Relaxed crystal structures

Sr2PbO4 (Pbam), relaxed in r2SCAN+rVV10:
{"group": "Pbam", "cell": {"a": 6.151, "b": 10.074, "c": 3.5}, "sites": [["Sr", "4g", 0.0744, 0.3192, 0], ["Pb", "2b", 0, 0, 0.5], ["O", "4g", 0.2248, 0.0514, 0], ["O", "4h", 0.1331, 0.8066, 0.5]]}

Sr2SnO4 (Pbam), relaxed in r2SCAN+rVV10:
{"group": "Pbam", "cell": {"a": 6.071, "b": 10.053, "c": 3.36}, "sites": [["Sr", "4g", 0.0703, 0.3202, 0], ["Sn", "2b", 0, 0, 0.5], ["O", "4g", 0.2135, 0.0503, 0], ["O", "4h", 0.1293, 0.8149, 0.5]]}
